Relaxed structures: C49-TiSi2 on CdS(000-1)

The contact is strained to fit the semiconductor's face, in one or more orientations, and the learned potential PET-MAD chose the terminations. DFT then relaxed each cell, with the semiconductor's middle held.

A periodic cell with two interfaces (Cd35S43Si60Ti36), relaxed in r2SCAN:
174
Lattice="6.2555 3.6116 0 -8.3407 7.2232 0 -4.0369 2.4107 44.4025" pbc="T T T"
Cd -4.17 4.815 1.277
Cd 0 4.816 1.277
Cd 4.17 4.816 1.277
Cd -6.255 8.427 1.277
Cd -2.085 8.427 1.277
S -2.085 3.612 2.111
S 2.085 3.612 2.111
S -8.341 7.223 2.111
S -4.17 7.223 2.111
S 0 7.223 2.111
Cd -2.085 3.612 4.666
Cd 2.085 3.612 4.666
Cd -8.341 7.223 4.666
Cd -4.17 7.223 4.666
Cd 0 7.223 4.666
S -4.17 4.816 5.5
S 0 4.816 5.5
S 4.17 4.816 5.5
S -6.256 8.427 5.5
S -2.085 8.427 5.5
Cd -0.04 4.735 8.037
Cd -6.297 8.447 8.047
Cd -2.06 8.438 8.029
Cd 4.179 4.813 8.116
Cd -4.164 4.852 8.073
S 0.017 7.165 8.754
S -4.17 7.28 8.814
S -2.131 3.607 8.982
S 2.066 3.613 8.956
S -8.333 7.193 8.968
Cd -0.737 7.207 11.208
Cd 1.165 3.003 11.316
Cd -3.481 6.934 11.315
Cd -7.363 7.473 11.387
Cd -1.425 4.238 11.453
S -5.607 5.647 11.864
S -1.4 1.984 13.645
S -4.737 8.129 13.649
S 1.847 3.837 13.679
S -3.027 4.908 13.678
S 0.04 6.702 13.727
S -1.859 9.87 13.692
Ti -5.551 5.622 14.444
Ti -2.414 7.399 14.536
Ti -7.298 8.633 14.529
Ti -0.674 4.371 14.555
Ti 2.491 6.204 14.589
Ti -4.138 10.433 14.585
Si -4.668 4.108 16.544
Si 0.905 5.304 16.549
Si -3.974 6.505 16.505
Si -6.403 7.116 16.517
Si -0.837 8.318 16.509
Si -5.706 9.517 16.54
Si 0.204 2.897 16.565
Si -2.232 3.493 16.558
Si 3.332 4.705 16.591
Si -1.536 5.901 16.561
Si -8.837 7.719 16.554
Si -3.271 8.91 16.569
Ti 0.028 6.811 18.548
Ti -4.839 8.009 18.546
Ti -1.703 9.819 18.546
Ti -1.358 1.996 18.571
Ti 1.766 3.798 18.568
Ti -3.104 5.006 18.552
Si -2.405 7.413 19.148
Si -0.668 4.406 19.156
Si -5.531 5.605 19.151
Si 2.46 6.211 19.157
Si -7.267 8.612 19.154
Si -4.139 10.417 19.157
Si -2.23 3.501 20.723
Si 0.897 5.307 20.722
Si -3.967 6.51 20.715
Si -8.831 7.711 20.721
Si -0.841 8.315 20.713
Si -5.705 9.516 20.721
Ti 0.203 2.897 21.336
Ti -4.663 4.104 21.334
Ti 3.332 4.703 21.335
Ti -1.536 5.909 21.333
Ti -6.399 7.11 21.334
Ti -3.272 8.917 21.333
Si -1.36 1.995 23.311
Si 1.767 3.801 23.31
Si -0.665 4.404 23.338
Si -3.099 5.005 23.31
Si -5.531 5.606 23.339
Si 2.462 6.209 23.34
Si 0.029 6.812 23.311
Si -2.403 7.413 23.338
Si -4.836 8.015 23.309
Si -7.268 8.616 23.338
Si -1.708 9.82 23.31
Si -4.141 10.423 23.339
Ti -2.229 3.501 25.308
Ti 0.899 5.306 25.308
Ti -3.967 6.511 25.308
Ti -8.832 7.713 25.308
Ti -0.84 8.316 25.309
Ti -5.704 9.519 25.308
Si 0.205 2.898 25.926
Si -4.662 4.104 25.925
Si 3.332 4.703 25.926
Si -1.534 5.909 25.926
Si -6.399 7.112 25.929
Si -3.272 8.918 25.928
Si -3.099 5.006 27.488
Si 0.03 6.812 27.489
Si -4.836 8.015 27.492
Si -9.7 9.217 27.489
Si -1.708 9.821 27.492
Si -6.572 11.024 27.489
Ti -3.792 2.598 28.088
Ti -0.666 4.403 28.081
Ti -5.531 5.609 28.093
Ti -2.404 7.414 28.089
Ti -7.268 8.616 28.09
Ti -4.139 10.422 28.094
Si -2.229 3.501 30.066
Si -4.662 4.105 30.101
Si 0.902 5.307 30.063
Si -1.53 5.906 30.08
Si -3.967 6.51 30.08
Si -6.404 7.12 30.104
Si -8.833 7.715 30.081
Si -0.84 8.317 30.079
Si -3.266 8.91 30.102
Si -5.703 9.519 30.082
Si -8.138 10.127 30.082
Si -5.007 11.925 30.102
Ti -3.06 5.01 32.052
Ti -7.965 6.208 32.061
Ti 0.013 6.782 32.052
Ti -4.831 8.012 32.062
Ti -9.68 9.249 32.053
Ti -6.605 11.025 32.054
S -3.793 2.592 33.004
S -0.646 4.424 33.015
S -5.579 5.657 33.029
S -2.36 7.319 33.05
S -4.118 10.348 33.033
S -7.33 8.704 33.053
Cd -1.922 6.075 35.422
Cd -8.146 9.626 35.445
Cd -4.016 9.692 35.549
Cd -6.057 6.015 35.556
Cd 2.288 6.066 35.572
S -1.87 3.661 36.335
S 0.162 7.211 36.349
S -8.149 7.217 36.356
S -4.008 7.28 36.354
S -6.121 10.876 36.351
Cd -1.952 3.615 38.902
Cd -8.207 7.226 38.902
Cd -4.037 7.226 38.902
Cd 0.133 7.226 38.902
Cd -6.122 10.838 38.902
S -6.122 6.022 39.736
S -1.952 6.022 39.736
S 2.219 6.022 39.736
S -8.207 9.634 39.736
S -4.037 9.634 39.736
Cd -6.122 6.022 42.291
Cd -1.952 6.022 42.291
Cd 2.219 6.022 42.291
Cd -8.207 9.634 42.291
Cd -4.037 9.634 42.291
S -1.952 3.615 43.125
S -8.207 7.226 43.125
S -4.037 7.226 43.125
S 0.133 7.226 43.125
S -6.122 10.838 43.125

A periodic cell with two interfaces (Cd35S43Si60Ti36), relaxed in r2SCAN:
174
Lattice="6.2555 3.6116 0 -8.3407 7.2232 0 -0.5466 -2.9043 44.4612" pbc="T T T"
Cd 2.085 1.204 1.277
Cd -4.17 4.816 1.277
Cd 0 4.816 1.277
Cd 4.17 4.816 1.277
Cd -2.085 8.427 1.277
S 0 0 2.111
S -2.085 3.612 2.111
S 2.085 3.612 2.111
S -4.17 7.223 2.111
S 0 7.223 2.111
Cd 0 0 4.666
Cd -2.085 3.612 4.666
Cd 2.085 3.612 4.666
Cd -4.17 7.223 4.666
Cd 0 7.223 4.666
S 2.085 1.204 5.5
S -4.17 4.815 5.5
S 0 4.815 5.5
S 4.17 4.816 5.5
S -2.085 8.427 5.5
Cd -2.051 1.211 8.043
Cd 2.03 1.156 8.02
Cd -4.203 4.767 8.044
Cd 0.013 4.874 8.051
Cd -2.094 8.405 8.09
S -2.065 3.626 8.726
S 2.111 3.599 8.785
S -4.199 7.205 8.945
S -0.038 -0.033 9.034
S 0.001 7.244 8.985
Cd 1.715 3.009 11.244
Cd 1.071 6.422 11.243
Cd -4.969 7.92 11.236
Cd -2.547 3.383 11.319
Cd 0.477 0.455 11.532
S -0.285 4.362 11.887
S -0.917 1.744 13.627
S -7.524 6.164 13.629
S 2.364 3.699 13.708
S -2.757 5.011 13.738
S -4.319 7.93 13.685
S 0.442 6.921 13.763
Ti -0.219 4.378 14.489
Ti 1.525 1.326 14.64
Ti -3.347 2.562 14.59
Ti 4.673 3.144 14.627
Ti -1.95 7.328 14.642
Ti -5.044 5.544 14.651
Si -1.763 3.444 16.55
Si -0.028 0.435 16.606
Si -2.465 1.042 16.594
Si 3.095 2.237 16.605
Si 0.659 2.852 16.563
Si -4.201 4.044 16.616
Si -6.642 4.656 16.61
Si 1.353 5.251 16.556
Si -1.074 5.846 16.589
Si -3.505 6.458 16.621
Si -5.937 7.055 16.616
Si -2.81 8.86 16.613
Ti -0.9 1.949 18.59
Ti 2.222 3.75 18.589
Ti -2.63 4.945 18.598
Ti -7.504 6.155 18.619
Ti 0.489 6.749 18.595
Ti -4.376 7.961 18.619
Si 1.53 1.343 19.168
Si -3.333 2.542 19.165
Si 4.659 3.15 19.172
Si -0.204 4.348 19.178
Si -5.068 5.548 19.176
Si -1.941 7.355 19.177
Si -2.465 1.04 20.779
Si 0.665 2.843 20.784
Si -4.199 4.046 20.781
Si -1.072 5.854 20.788
Si -5.94 7.06 20.782
Si -2.811 8.865 20.784
Ti -0.032 0.438 21.377
Ti 3.098 2.244 21.376
Ti -1.767 3.446 21.378
Ti -6.632 4.649 21.378
Ti 1.36 5.251 21.378
Ti -3.506 6.454 21.377
Si 1.534 1.34 23.366
Si -0.898 1.942 23.376
Si -3.331 2.543 23.367
Si 4.662 3.146 23.366
Si 2.229 3.747 23.375
Si -0.203 4.349 23.368
Si -2.637 4.951 23.376
Si -5.07 5.553 23.366
Si -7.502 6.155 23.375
Si 0.491 6.757 23.376
Si -1.941 7.359 23.366
Si -4.374 7.961 23.375
Ti -2.462 1.039 25.364
Ti 0.666 2.844 25.364
Ti -4.2 4.048 25.364
Ti -1.073 5.854 25.363
Ti -5.938 7.058 25.364
Ti -2.81 8.864 25.363
Si -0.029 0.436 25.961
Si 3.098 2.241 25.961
Si -1.767 3.447 25.961
Si -6.633 4.651 25.962
Si 1.36 5.252 25.961
Si -3.505 6.457 25.962
Si 0.839 -1.069 27.573
Si 3.967 0.737 27.573
Si -0.897 1.941 27.57
Si -5.765 3.146 27.571
Si 2.229 3.746 27.57
Si -2.636 4.952 27.572
Ti -1.593 -0.468 28.138
Ti 1.535 1.338 28.143
Ti -3.331 2.543 28.132
Ti -0.203 4.35 28.14
Ti -5.07 5.553 28.142
Ti -1.942 7.359 28.146
Si -0.028 0.436 30.145
Si -2.462 1.041 30.137
Si 3.098 2.243 30.146
Si -1.765 3.448 30.133
Si -4.196 4.043 30.144
Si 1.362 5.253 30.136
Si 2.407 -0.173 30.164
Si 5.526 1.648 30.161
Si 0.667 2.843 30.159
Si -6.632 4.649 30.152
Si -1.075 5.858 30.162
Si -3.506 6.456 30.153
Ti 0.832 -1.068 32.122
Ti 3.969 0.748 32.122
Ti -0.929 1.936 32.111
Ti -5.728 3.146 32.117
Ti 2.256 3.776 32.113
Ti -2.649 4.92 32.117
S -1.64 -0.386 33.113
S 1.552 1.282 33.088
S -3.296 2.528 33.088
S -0.214 4.359 33.071
S -5.029 5.451 33.117
S -2 7.422 33.105
Cd -2.574 0.723 35.435
Cd -4.699 4.375 35.523
Cd 1.574 0.77 35.621
Cd -0.472 4.351 35.631
Cd -2.576 7.921 35.594
S -0.545 1.936 36.413
S 3.689 1.927 36.419
S -4.64 1.961 36.405
S -2.593 5.505 36.419
S -6.787 5.58 36.423
Cd -4.717 1.911 38.961
Cd -0.547 1.911 38.961
Cd 3.624 1.911 38.961
Cd -6.802 5.523 38.961
Cd -2.632 5.523 38.961
S -2.632 0.707 39.795
S 1.539 0.707 39.795
S -4.717 4.319 39.795
S -0.547 4.319 39.795
S -2.632 7.931 39.795
Cd -2.632 0.707 42.35
Cd 1.539 0.707 42.35
Cd -4.717 4.319 42.35
Cd -0.547 4.319 42.35
Cd -2.632 7.931 42.35
S -4.717 1.911 43.184
S -0.547 1.911 43.184
S 3.624 1.911 43.184
S -6.802 5.523 43.184
S -2.632 5.523 43.184
